Relaxed structures from a DFT study of interstitial H in amorphous In-Ga oxide (In:Ga = 1:2)

They can include metastable forms and reference structures, such as a clean host or a free molecule. Learned potentials proposed many of the starting structures, and made any amorphous part.

A periodic cell (Ga48HIn24O108, charge +1), relaxed in r2SCAN:
181
Lattice="13.0655 0 0 0 13.0655 0 0 0 13.0655" pbc="T T T"
O 11.912 0.281 0.002
O 3.501 10.683 0.001
O 4.28 7.679 0.106
O 7.332 8.903 0.248
Ga 1.859 10.058 0.44
O 7.453 4.112 0.498
O 12.235 8.092 0.518
Ga 7.548 2.269 0.59
O 3.833 2.601 0.688
O 1.217 0.74 0.947
O 9.351 2.005 0.897
O 11.706 5.269 1.023
O 2.863 5.667 1.088
Ga 0.611 5.186 1.183
O 6.625 6.573 1.332
In 3.321 0.445 1.388
O 11.349 11.003 1.356
O 7.866 12.136 1.389
Ga 12.81 12.323 1.442
O 1.878 8.532 1.477
Ga 3.205 3.954 1.742
O 11.774 2.5 1.807
Ga 3.301 7.377 1.796
O 1.337 11.276 1.821
O 1.381 3.674 1.864
Ga 7.529 5.154 2.027
Ga 9.533 11.299 2.022
Ga 7.243 8.482 2.082
O 5.621 9.47 2.051
O 6.626 1.756 2.171
Ga 12.86 8.024 2.282
Ga 10.373 1.522 2.427
O 8.939 9.626 2.429
O 4.96 12.4 2.364
O 0.614 6.404 2.595
Ga 6.731 12.985 2.638
Ga 10.926 5.648 2.713
In 0.574 2.017 2.757
O 9.197 5.148 2.786
O 10.04 12.815 2.923
O 11.109 7.484 2.956
O 12.717 0.078 3.084
Ga 4.827 10.675 3.138
O 4.227 6.989 3.25
O 2.596 1.078 3.264
O 4.139 3.65 3.335
Ga 5.858 2.886 3.473
O 7.926 7.548 3.51
O 0.135 9.297 3.549
Ga 1.566 10.478 3.469
O 6.847 4.405 3.592
Ga 9.63 8.359 3.786
O 11.843 4.715 3.991
O 3.262 10.182 3.985
O 10.08 2.071 4.195
O 7.595 12.672 4.202
In 0.553 5.766 4.594
In 8.274 5.652 4.74
O 5.487 1.641 4.805
O 12.763 2.09 4.753
O 1.63 4.029 4.772
O 5.602 10.899 4.774
Ga 13.039 0.175 4.904
O 10.236 9.752 4.904
In 9.572 0.193 4.958
Ga 3.409 4.033 5.035
Ga 3.932 7.014 5.003
O 0.887 11.413 4.979
In 3.428 0.825 5.112
Ga 11.193 3.352 5.068
In 12.16 10.277 5.102
O 2.103 7.108 5.269
O 9.681 7.091 5.332
Ga 7.15 11.441 5.575
O 9.572 4.271 5.777
O 4.407 5.342 5.837
O 11.604 12.439 5.856
O 1.418 0.633 6.036
O 4.869 8.214 6.018
O 7.469 9.581 6.162
In 4.219 10.183 6.161
O 3.288 2.64 6.304
O 6.976 6.311 6.283
O 12.593 6.466 6.264
O 8.938 11.816 6.311
Ga 6.494 1.557 6.366
O 8.399 1.48 6.493
In 0.961 2.73 6.496
O 3.725 12.348 6.521
O 6.841 3.509 6.69
Ga 10.772 6.756 6.711
Ga 6.579 8.06 6.688
O 12.044 3.537 6.809
O 12.894 9.36 6.798
In 9.366 9.811 6.867
O 6.551 12.66 6.9
Ga 8.691 3.269 6.984
In 1.383 7.922 7.011
Ga 5.843 5.021 7.053
In 1.72 11.774 7.052
O 2.48 9.784 7.321
O 1.466 4.663 7.551
O 10.379 8.232 7.81
Ga 11.613 12.369 7.812
O 5.413 1.485 7.867
Ga 12.805 5.306 7.907
Ga 4.982 12.603 8.011
Ga 3.937 2.498 8.103
O 10.952 5.621 8.148
O 5.016 10.66 8.121
In 8.463 12.986 8.068
O 10.779 10.736 8.225
O 10.52 0.672 8.263
O 3.09 7.254 8.292
Ga 11.895 9.175 8.307
O 0.237 12.042 8.394
O 0.361 1.945 8.487
O 4.331 4.322 8.478
O 6.727 8.227 8.536
Ga 2.746 5.472 8.607
O 0.255 7.09 8.644
O 3.024 1.056 8.738
In 11.486 2.58 8.683
O 9.464 3.269 8.679
H 7.615 5.114 8.843
O 6.681 5.399 8.804
O 8.196 11.125 9.007
In 3.217 9.09 9.425
O 7.72 1.108 9.631
In 6.457 10.152 9.614
Ga 1.549 1.344 9.711
O 12.433 4.345 9.709
Ga 7.643 7.306 9.815
O 12.674 9.377 9.93
O 5.32 12.654 9.879
Ga 10.829 5.594 10.006
O 9.019 6.13 10.017
O 2.447 10.966 10.028
Ga 8.802 2.461 10.221
O 2.145 5.211 10.299
In 9.747 10.67 10.332
In 5.672 4.426 10.406
Ga 0.299 7.694 10.393
In 0.39 11.303 10.451
Ga 6.163 1.063 10.609
O 8.208 8.935 10.624
O 11.408 11.955 10.564
O 4.96 2.466 10.691
O 4.83 9.448 10.735
O 7.585 3.605 10.944
O 0.919 0.212 10.993
O 2.071 2.631 11.05
O 11.819 6.872 11.025
O 1.975 8.049 11.048
O 10.305 1.858 11.135
Ga 0.752 4.129 11.057
In 3.978 11.71 11.249
O 6.773 6.498 11.365
Ga 10.646 0.102 11.712
O 10.445 4.68 11.728
O 9.1 12.158 11.836
Ga 3.625 2.199 11.96
O 4.572 5.18 11.989
In 8.451 5.262 11.963
In 2.738 6.325 12.008
O 10.31 9.562 12.049
O 6.169 11.283 11.985
O 12.845 2.876 12.112
O 3.733 0.393 12.374
O 6.912 1.037 12.387
Ga 0.413 1.205 12.445
O 0.795 5.47 12.445
Ga 8.806 8.529 12.354
O 0.357 10.505 12.492
Ga 7.487 12.313 12.662
Ga 11.301 6.588 12.786
Ga 5.651 6.439 12.862
In 5.333 9.579 12.941
In 10.995 3.11 12.999
O 9.463 6.917 12.955
Ga 11.788 9.819 13.057

A periodic cell (Ga48HIn24O108, charge +1), relaxed in HSE06:
181
Lattice="13.0655 0 0 0 13.0655 0 0 0 13.0655" pbc="T T T"
O 4.295 7.693 0.108
O 7.334 8.901 0.252
Ga 1.849 10.048 0.428
O 7.482 4.109 0.492
O 12.223 8.103 0.525
Ga 7.554 2.268 0.601
O 3.813 2.604 0.687
O 1.224 0.747 0.941
O 9.35 2.007 0.92
O 11.698 5.285 1.023
O 2.9 5.665 1.084
Ga 0.583 5.169 1.197
O 6.627 6.569 1.329
O 11.334 11.011 1.341
In 3.327 0.47 1.398
O 7.869 12.152 1.399
Ga 12.801 12.319 1.437
O 1.874 8.524 1.466
Ga 3.202 3.957 1.747
O 11.773 2.491 1.791
Ga 3.306 7.378 1.784
O 1.312 11.262 1.804
O 1.381 3.684 1.895
Ga 7.534 5.155 2.017
Ga 9.53 11.308 2.026
Ga 7.25 8.498 2.088
O 5.641 9.498 2.058
O 6.62 1.761 2.175
Ga 12.876 8.024 2.276
Ga 10.379 1.521 2.435
O 8.942 9.638 2.437
O 4.96 12.409 2.378
O 0.613 6.399 2.599
Ga 6.728 12.992 2.644
In 0.571 2.006 2.733
Ga 10.926 5.66 2.715
O 9.195 5.176 2.787
O 10.04 12.816 2.934
O 11.118 7.49 2.953
O 12.723 0.077 3.074
Ga 4.832 10.685 3.152
O 2.602 1.077 3.268
O 4.141 3.661 3.339
O 4.203 7.033 3.262
Ga 5.858 2.895 3.478
O 7.936 7.562 3.51
O 0.147 9.297 3.542
Ga 1.566 10.488 3.457
O 6.861 4.402 3.581
Ga 9.64 8.36 3.779
O 11.842 4.726 3.989
O 3.259 10.213 3.98
O 10.099 2.058 4.203
O 7.589 12.67 4.207
In 0.552 5.778 4.599
O 12.782 2.096 4.728
In 8.283 5.661 4.734
O 5.486 1.657 4.812
O 1.632 4.061 4.802
O 5.599 10.891 4.794
Ga 13.031 0.182 4.895
O 10.265 9.746 4.896
In 9.558 0.193 4.957
Ga 3.409 4.041 5.037
Ga 3.929 7.025 5.013
O 0.879 11.414 4.97
In 3.422 0.829 5.115
Ga 11.196 3.358 5.056
In 12.183 10.26 5.098
O 2.104 7.106 5.303
O 9.694 7.085 5.329
Ga 7.143 11.449 5.588
O 9.562 4.263 5.765
O 4.414 5.345 5.835
O 11.607 12.441 5.849
O 1.411 0.631 6.026
O 4.872 8.222 6.029
O 7.482 9.587 6.176
In 4.221 10.188 6.179
O 3.278 2.64 6.288
O 6.98 6.314 6.27
O 12.597 6.455 6.267
O 8.936 11.82 6.313
Ga 6.493 1.564 6.37
O 8.397 1.483 6.493
In 0.956 2.732 6.481
O 3.715 12.36 6.524
O 6.844 3.511 6.706
Ga 10.785 6.756 6.71
Ga 6.588 8.062 6.677
O 12.04 3.523 6.788
O 12.901 9.346 6.793
In 9.388 9.813 6.829
O 6.559 12.679 6.903
Ga 8.693 3.269 6.98
Ga 5.85 5.027 7.044
In 1.403 7.935 7.033
In 1.712 11.773 7.028
O 2.488 9.798 7.332
O 1.463 4.641 7.574
O 10.395 8.247 7.783
Ga 11.612 12.366 7.797
O 5.396 1.491 7.855
Ga 12.815 5.311 7.912
Ga 4.987 12.617 8.011
Ga 3.923 2.506 8.085
O 5.046 10.689 8.097
In 8.467 12.991 8.069
O 10.969 5.626 8.152
O 10.763 10.741 8.214
O 10.524 0.664 8.267
O 3.085 7.257 8.331
Ga 11.89 9.206 8.295
O 0.233 12.009 8.375
O 0.35 1.933 8.466
O 4.315 4.316 8.482
O 6.754 8.216 8.525
In 11.488 2.581 8.642
Ga 2.732 5.469 8.627
O 0.293 7.062 8.645
O 3.012 1.085 8.743
O 9.476 3.251 8.672
H 7.583 5.119 8.847
O 6.654 5.401 8.804
O 8.179 11.163 9.047
In 3.196 9.065 9.489
O 7.712 1.118 9.621
In 6.457 10.127 9.562
Ga 1.532 1.351 9.702
O 12.426 4.324 9.709
Ga 7.66 7.308 9.819
O 12.696 9.361 9.904
O 5.297 12.674 9.886
Ga 10.832 5.572 10.012
O 9.027 6.123 10.003
O 2.446 10.935 10.076
Ga 8.8 2.461 10.217
O 2.144 5.18 10.317
In 9.722 10.677 10.346
In 5.66 4.41 10.393
Ga 0.296 7.678 10.384
In 0.387 11.296 10.445
Ga 6.165 1.065 10.611
O 8.211 8.941 10.617
O 11.396 11.928 10.573
O 4.962 2.464 10.723
O 4.852 9.463 10.717
O 7.579 3.62 10.912
O 0.893 0.208 10.969
O 11.836 6.84 11.034
O 2.048 2.604 11.073
Ga 0.737 4.114 11.068
O 1.968 8.005 11.061
O 10.266 1.832 11.166
In 3.991 11.706 11.262
O 6.81 6.525 11.377
Ga 10.644 0.083 11.717
O 10.426 4.647 11.722
In 8.452 5.256 11.945
O 9.1 12.142 11.863
Ga 3.612 2.178 11.963
O 4.596 5.221 11.954
In 2.737 6.291 12.018
O 10.305 9.55 12.039
O 6.137 11.309 12.038
O 12.827 2.857 12.109
Ga 8.796 8.523 12.346
O 3.719 0.381 12.394
O 6.93 1.046 12.384
Ga 0.42 1.195 12.435
O 0.813 5.434 12.467
O 0.347 10.482 12.475
Ga 7.483 12.321 12.675
Ga 11.299 6.606 12.793
Ga 5.667 6.465 12.85
O 9.464 6.912 12.927
In 10.979 3.08 12.982
In 5.337 9.591 12.956
O 11.925 0.263 13.057
Ga 11.775 9.824 13.051
O 3.491 10.653 13.05

A periodic cell (Ga48HIn24O108, charge -1), relaxed in r2SCAN:
181
Lattice="13.0655 0 0 0 13.0655 0 0 0 13.0655" pbc="T T T"
O 11.923 0.243 0.049
O 4.284 7.668 0.078
O 7.385 8.982 0.21
Ga 1.842 10.034 0.416
O 7.485 4.135 0.453
O 12.237 8.088 0.499
Ga 7.539 2.306 0.714
O 3.851 2.624 0.735
O 1.241 0.747 0.948
O 9.351 2.041 0.978
O 11.727 5.263 1
O 2.927 5.638 1.113
Ga 0.638 5.153 1.199
O 6.642 6.618 1.232
O 11.296 10.985 1.343
In 3.347 0.486 1.389
O 1.87 8.495 1.447
O 7.832 12.237 1.504
Ga 12.783 12.265 1.458
O 11.802 2.491 1.817
Ga 3.325 7.364 1.776
O 1.321 11.243 1.807
O 1.422 3.676 1.932
Ga 3.259 3.953 1.854
Ga 7.586 5.234 1.942
Ga 7.299 8.528 2.032
O 5.646 9.475 2.043
Ga 9.481 11.357 2.059
O 6.666 1.889 2.326
Ga 12.899 8.028 2.255
O 4.968 12.434 2.351
Ga 10.384 1.543 2.459
O 8.921 9.682 2.486
O 0.609 6.388 2.594
In 0.596 1.981 2.744
O 9.263 5.106 2.713
Ga 10.973 5.661 2.704
Ga 6.671 0.072 2.79
O 11.134 7.502 2.933
O 10.116 12.828 2.955
O 12.764 0.033 3.093
Ga 4.864 10.704 3.116
O 2.585 1.068 3.261
O 4.219 7.015 3.26
O 7.987 7.513 3.401
O 4.174 3.671 3.466
O 6.874 4.548 3.489
O 0.151 9.302 3.532
Ga 1.583 10.487 3.472
Ga 5.927 3.022 3.821
Ga 9.645 8.369 3.784
O 11.854 4.718 4.009
O 3.291 10.206 3.954
O 10.093 2.081 4.231
O 7.698 12.668 4.222
In 0.573 5.782 4.609
O 5.527 1.316 4.664
O 12.79 2.075 4.738
In 8.335 5.583 4.671
O 1.686 4.078 4.806
O 5.601 10.996 4.762
Ga 0.01 0.152 4.909
O 10.262 9.725 4.95
In 9.625 0.21 4.993
Ga 3.882 7.087 5.005
O 0.919 11.389 5.001
In 3.463 0.791 5.078
Ga 11.198 3.361 5.101
In 12.188 10.247 5.118
Ga 3.469 4.082 5.161
O 2.052 7.239 5.225
O 9.704 7.047 5.269
Ga 7.177 11.482 5.572
O 9.586 4.247 5.832
O 6.086 3.497 5.862
O 11.636 12.413 5.852
O 1.44 0.619 6.038
O 4.252 5.509 5.998
O 4.894 8.286 5.958
O 7.534 9.616 5.99
O 7.003 6.326 6.117
In 4.247 10.242 6.169
Ga 6.441 1.625 6.312
O 3.275 2.59 6.306
O 12.584 6.482 6.252
In 1 2.749 6.449
O 8.983 11.872 6.361
Ga 6.638 8.079 6.507
O 8.32 1.667 6.608
O 3.752 12.366 6.555
Ga 10.759 6.738 6.68
O 12.083 3.505 6.808
O 12.921 9.389 6.838
Ga 5.898 5.065 6.941
In 9.345 9.838 6.921
O 6.579 12.688 6.905
In 1.401 7.956 7.031
In 1.753 11.81 7.109
Ga 8.762 3.424 7.237
O 2.517 9.819 7.351
O 1.451 4.735 7.507
H 7.484 4.043 7.843
O 10.375 8.213 7.763
Ga 11.606 12.302 7.8
O 5.475 1.536 7.894
Ga 12.805 5.332 7.909
In 8.451 0.009 8.073
Ga 3.909 2.415 8.102
O 10.955 5.606 8.12
O 5.072 10.685 8.12
Ga 5.039 12.629 8.051
O 10.571 0.652 8.236
O 3.041 7.279 8.325
O 6.977 8.303 8.311
Ga 11.91 9.08 8.331
O 10.807 10.681 8.259
O 0.236 12.062 8.422
O 0.529 1.986 8.485
O 4.155 4.174 8.564
Ga 2.759 5.458 8.591
O 0.172 7.168 8.63
In 11.638 2.499 8.678
O 6.255 5.712 8.713
O 3.088 0.915 8.77
O 9.734 3.238 8.85
O 8.218 11.168 8.969
Ga 7.503 7.025 9.53
In 3.211 9.104 9.47
In 6.535 10.046 9.526
O 7.811 1.107 9.727
O 12.463 4.335 9.695
Ga 1.639 1.321 9.754
O 5.398 12.688 9.913
Ga 10.805 5.51 9.982
O 9.047 6.169 10.009
O 12.675 9.365 9.963
O 2.457 10.984 10.075
In 5.652 4.439 10.235
Ga 8.878 2.489 10.303
O 2.049 5.301 10.267
In 9.705 10.642 10.343
Ga 0.301 7.672 10.416
O 8.179 8.911 10.509
In 0.369 11.3 10.468
O 11.367 11.927 10.627
Ga 6.231 1.102 10.671
O 5.01 2.476 10.74
O 4.891 9.452 10.704
O 7.567 3.637 10.841
O 0.884 0.226 10.995
O 2.127 2.664 11.035
O 11.844 6.788 11.024
Ga 0.765 4.127 11.05
O 1.968 8.059 11.085
O 10.275 1.794 11.309
O 6.797 6.555 11.317
In 4.035 11.742 11.264
O 10.41 4.612 11.694
Ga 10.6 0.035 11.811
O 4.574 5.179 11.897
In 8.426 5.261 11.888
Ga 3.671 2.254 11.993
In 2.752 6.305 12.001
O 10.301 9.461 11.99
O 9.066 12.075 11.957
O 12.857 2.867 12.114
O 6.083 11.363 12.131
Ga 8.739 8.441 12.202
O 3.714 0.431 12.372
O 6.934 1.08 12.471
Ga 0.395 1.189 12.471
O 0.851 5.428 12.475
O 0.318 10.504 12.505
Ga 5.653 6.419 12.78
Ga 11.284 6.596 12.778
Ga 7.449 12.34 12.778
O 9.444 6.889 12.931
In 5.344 9.566 12.93
In 10.992 3.107 13.018
Ga 11.73 9.804 13.038
O 3.482 10.645 13.035

A periodic cell (Ga48HIn24O108, charge -1), relaxed in HSE06:
181
Lattice="13.0655 0 0 0 13.0655 0 0 0 13.0655" pbc="T T T"
O 11.931 0.229 0.037
O 4.298 7.686 0.077
O 7.381 8.967 0.211
O 7.508 4.127 0.448
Ga 1.838 10.027 0.41
O 12.239 8.105 0.511
Ga 7.545 2.302 0.72
O 3.826 2.617 0.735
O 1.245 0.757 0.944
O 9.353 2.047 0.995
O 11.709 5.284 0.992
O 2.982 5.637 1.106
Ga 0.593 5.13 1.214
O 6.643 6.605 1.225
O 11.294 10.995 1.337
In 3.35 0.496 1.405
O 1.872 8.489 1.442
O 7.84 12.242 1.507
Ga 12.779 12.267 1.456
O 11.804 2.487 1.795
Ga 3.338 7.366 1.765
O 1.305 11.234 1.796
Ga 3.257 3.955 1.852
Ga 7.579 5.224 1.936
O 1.422 3.687 1.957
Ga 7.31 8.546 2.037
O 5.669 9.503 2.049
Ga 9.487 11.362 2.054
O 6.665 1.888 2.327
Ga 12.923 8.027 2.254
O 4.971 12.44 2.37
Ga 10.396 1.544 2.461
O 8.932 9.691 2.484
O 0.611 6.38 2.596
In 0.597 1.975 2.726
O 9.254 5.143 2.711
Ga 10.967 5.675 2.704
Ga 6.678 0.072 2.786
O 11.146 7.51 2.928
O 10.113 12.831 2.954
O 12.766 0.038 3.084
Ga 4.873 10.711 3.134
O 2.586 1.06 3.267
O 4.2 7.065 3.272
O 7.993 7.537 3.407
O 4.173 3.682 3.467
O 6.891 4.536 3.49
O 0.17 9.3 3.532
Ga 1.589 10.497 3.464
Ga 5.923 3.025 3.824
Ga 9.659 8.372 3.774
O 11.854 4.725 3.995
O 3.292 10.236 3.953
O 10.118 2.064 4.236
O 7.689 12.669 4.226
In 0.57 5.791 4.613
O 5.514 1.332 4.675
O 12.812 2.08 4.717
In 8.341 5.602 4.661
O 1.684 4.105 4.833
O 5.611 10.971 4.784
Ga 0.009 0.159 4.9
O 10.292 9.728 4.934
In 9.621 0.201 4.979
Ga 3.882 7.098 5.016
O 0.915 11.392 4.992
In 3.46 0.795 5.083
Ga 11.198 3.369 5.086
In 12.214 10.234 5.116
Ga 3.465 4.088 5.161
O 9.722 7.046 5.26
O 2.055 7.228 5.263
Ga 7.175 11.492 5.59
O 9.579 4.245 5.807
O 11.643 12.415 5.843
O 6.091 3.498 5.862
O 1.437 0.616 6.031
O 4.268 5.508 5.986
O 4.897 8.291 5.975
O 7.542 9.626 6.043
O 7.019 6.34 6.117
In 4.258 10.246 6.195
Ga 6.439 1.628 6.317
O 3.263 2.592 6.294
O 12.582 6.463 6.252
In 0.99 2.751 6.438
O 8.985 11.884 6.355
Ga 6.639 8.087 6.524
O 8.314 1.672 6.61
O 3.749 12.371 6.557
Ga 10.769 6.74 6.678
O 12.073 3.49 6.786
O 12.933 9.372 6.831
Ga 5.916 5.068 6.91
In 9.384 9.854 6.881
O 6.589 12.712 6.905
In 1.426 7.969 7.056
In 1.754 11.809 7.09
Ga 8.768 3.424 7.218
O 2.53 9.829 7.365
O 1.44 4.717 7.53
O 10.394 8.231 7.734
H 7.503 4.067 7.826
Ga 11.614 12.307 7.787
O 5.452 1.538 7.884
Ga 12.808 5.342 7.916
In 8.462 0.023 8.074
Ga 3.885 2.409 8.086
O 10.961 5.612 8.125
O 5.12 10.707 8.102
Ga 5.054 12.634 8.052
O 10.579 0.65 8.233
O 10.807 10.691 8.24
O 6.947 8.261 8.341
Ga 11.91 9.107 8.32
O 3.033 7.275 8.366
O 0.241 12.036 8.406
O 0.507 1.977 8.468
In 11.629 2.508 8.646
O 4.111 4.152 8.599
Ga 2.734 5.449 8.62
O 0.198 7.148 8.627
O 6.24 5.657 8.706
O 3.063 0.927 8.769
O 9.729 3.225 8.837
O 8.208 11.214 8.989
Ga 7.47 6.945 9.502
In 3.196 9.076 9.533
In 6.552 10.029 9.503
O 7.796 1.129 9.716
Ga 1.611 1.321 9.742
O 12.454 4.322 9.696
O 12.694 9.35 9.942
O 5.369 12.703 9.924
Ga 10.799 5.492 9.987
O 9.046 6.175 9.998
O 2.452 10.951 10.116
In 5.619 4.393 10.223
Ga 8.868 2.503 10.3
O 2.035 5.279 10.294
Ga 0.296 7.655 10.407
In 9.678 10.653 10.358
O 8.199 8.996 10.514
In 0.365 11.291 10.462
O 11.358 11.904 10.627
Ga 6.231 1.094 10.678
O 4.901 9.48 10.694
O 5.004 2.458 10.781
O 7.551 3.659 10.819
O 0.862 0.22 10.979
O 11.857 6.756 11.039
O 2.101 2.635 11.053
Ga 0.745 4.114 11.063
O 1.959 8.017 11.098
O 10.239 1.773 11.32
O 6.837 6.612 11.323
In 4.039 11.729 11.273
O 10.366 4.557 11.662
Ga 10.603 0.024 11.804
O 4.6 5.23 11.854
In 8.419 5.265 11.877
Ga 3.645 2.214 11.999
In 2.75 6.274 12.017
O 10.307 9.455 11.995
O 9.071 12.071 11.977
O 12.835 2.85 12.111
Ga 8.728 8.446 12.183
O 6.068 11.382 12.168
O 3.697 0.403 12.398
O 6.95 1.081 12.472
Ga 0.398 1.18 12.463
O 0.869 5.389 12.505
O 0.318 10.488 12.492
Ga 5.667 6.454 12.76
Ga 11.284 6.64 12.792
Ga 7.454 12.344 12.784
O 9.448 6.891 12.895
In 5.352 9.582 12.945
In 10.971 3.081 12.996
Ga 11.727 9.815 13.036
O 3.479 10.62 13.027

A periodic cell (Ga48HIn24O108, charge -1), relaxed in r2SCAN:
181
Lattice="13.0655 0 0 0 13.0655 0 0 0 13.0655" pbc="T T T"
O 11.953 0.208 0.035
O 4.304 7.646 0.095
O 7.359 8.935 0.219
Ga 1.857 10.045 0.404
O 7.377 4.119 0.47
O 12.218 8.074 0.542
Ga 7.536 2.276 0.572
O 3.847 2.635 0.699
O 1.249 0.781 0.954
O 9.29 2.136 1.091
O 11.738 5.28 1.082
O 2.886 5.671 1.109
Ga 0.629 5.21 1.216
O 6.626 6.595 1.334
O 11.311 10.968 1.346
In 3.34 0.495 1.382
O 7.851 12.151 1.409
O 1.908 8.537 1.463
Ga 12.788 12.274 1.456
O 11.785 2.455 1.822
Ga 3.209 3.966 1.776
Ga 3.325 7.386 1.794
O 1.334 11.265 1.792
O 1.384 3.694 1.907
Ga 7.518 5.142 1.983
Ga 7.258 8.494 2.047
O 5.619 9.466 2.025
Ga 9.51 11.313 2.029
O 6.565 1.765 2.152
Ga 12.828 8.026 2.302
O 4.95 12.392 2.331
Ga 10.36 1.536 2.487
O 8.917 9.651 2.468
O 0.629 6.433 2.63
Ga 6.705 13.013 2.646
O 9.184 5.186 2.744
Ga 10.918 5.659 2.739
In 0.585 1.996 2.751
O 10.061 12.81 2.946
O 11.095 7.495 2.998
O 12.747 0.036 3.091
Ga 4.823 10.671 3.113
O 2.591 1.075 3.268
O 4.232 7.008 3.263
O 4.121 3.67 3.385
Ga 5.832 2.885 3.486
O 6.84 4.394 3.539
O 7.909 7.583 3.509
O 0.119 9.33 3.528
Ga 1.569 10.488 3.454
Ga 9.612 8.391 3.822
O 11.833 4.716 4.01
O 3.263 10.171 3.959
O 7.61 12.68 4.185
O 10.094 2.055 4.26
In 0.54 5.776 4.625
O 5.442 1.534 4.723
O 12.78 2.076 4.744
In 8.225 5.704 4.668
O 1.62 4.048 4.81
O 5.573 10.951 4.755
Ga 13.05 0.164 4.91
In 9.589 0.178 4.997
Ga 3.898 7.044 5.009
O 10.246 9.743 4.954
O 0.927 11.408 4.987
In 3.392 0.809 5.121
Ga 11.185 3.357 5.101
Ga 3.399 4.058 5.095
In 12.171 10.28 5.118
O 2.066 7.177 5.249
O 9.648 7.099 5.341
Ga 7.159 11.438 5.534
O 9.527 4.314 5.689
O 11.623 12.385 5.829
O 4.317 5.415 5.905
O 4.861 8.254 5.999
O 7.504 9.581 6.005
O 1.401 0.63 6.073
O 6.94 6.308 6.206
In 4.229 10.22 6.174
Ga 6.403 1.528 6.311
O 3.272 2.619 6.302
O 12.566 6.476 6.282
O 8.925 11.804 6.311
O 8.294 1.533 6.447
O 6.571 3.548 6.391
In 0.926 2.743 6.526
Ga 6.607 8.07 6.563
O 3.723 12.354 6.557
Ga 8.416 3.368 6.728
Ga 10.733 6.706 6.712
O 12.008 3.52 6.81
O 12.926 9.391 6.814
In 9.329 9.788 6.921
O 6.538 12.641 6.879
In 1.403 7.949 7.026
Ga 5.798 5.096 7.129
In 1.715 11.78 7.089
O 2.503 9.807 7.351
O 1.461 4.734 7.537
O 10.382 8.192 7.806
Ga 11.587 12.322 7.802
O 5.412 1.477 7.864
Ga 12.819 5.357 7.954
Ga 5.013 12.597 8.05
O 10.46 0.617 8.092
Ga 3.914 2.463 8.109
In 8.434 12.999 8.05
O 10.938 5.564 8.153
O 5.04 10.662 8.15
O 10.801 10.672 8.236
O 3.051 7.27 8.31
Ga 11.927 9.082 8.314
O 6.961 8.296 8.358
O 0.222 12.083 8.413
O 0.341 2.053 8.53
O 8.451 3.74 8.504
O 4.265 4.248 8.472
Ga 2.783 5.459 8.613
O 0.169 7.214 8.646
O 3.003 1.029 8.765
In 11.391 2.627 8.752
H 8.672 4.657 8.773
O 6.379 5.694 8.826
O 8.214 11.104 8.984
In 3.224 9.106 9.456
O 7.876 1.16 9.63
Ga 7.56 7.08 9.629
In 6.522 10.033 9.573
Ga 1.527 1.395 9.723
O 12.552 4.532 9.753
O 12.683 9.421 9.945
O 5.403 12.731 9.897
Ga 10.907 5.607 10.044
O 9.053 6.02 9.979
Ga 9.052 2.562 10.088
O 2.479 10.995 10.059
O 2.169 5.262 10.309
In 9.761 10.624 10.314
In 5.806 4.438 10.354
Ga 0.305 7.744 10.436
O 8.199 8.803 10.529
In 0.384 11.338 10.462
Ga 6.314 1.151 10.593
O 11.376 11.979 10.576
O 5.041 2.496 10.698
O 4.9 9.336 10.698
O 0.922 0.238 11.002
O 7.694 3.508 11.01
O 2.113 2.673 11.052
Ga 0.79 4.159 11.087
O 11.814 6.946 11.056
O 1.986 8.071 11.079
In 4.037 11.781 11.244
O 6.857 6.479 11.398
O 10.097 1.77 11.538
Ga 10.596 0.034 11.808
O 10.549 4.743 11.815
Ga 3.685 2.25 11.948
O 9.089 12.012 11.911
O 4.612 5.156 11.958
In 8.498 5.209 11.953
In 2.787 6.324 12.011
O 10.303 9.477 11.999
O 6.119 11.276 12.005
O 12.844 2.873 12.1
Ga 8.761 8.443 12.253
O 3.738 0.44 12.374
O 6.918 1.004 12.411
Ga 0.405 1.204 12.467
O 0.83 5.487 12.479
O 0.329 10.478 12.486
Ga 7.462 12.277 12.677
Ga 5.686 6.392 12.844
Ga 11.284 6.541 12.8
In 5.327 9.54 12.901
In 10.981 3.067 13.03
O 9.446 6.89 12.971
Ga 11.75 9.781 13.041
O 3.495 10.657 12.999
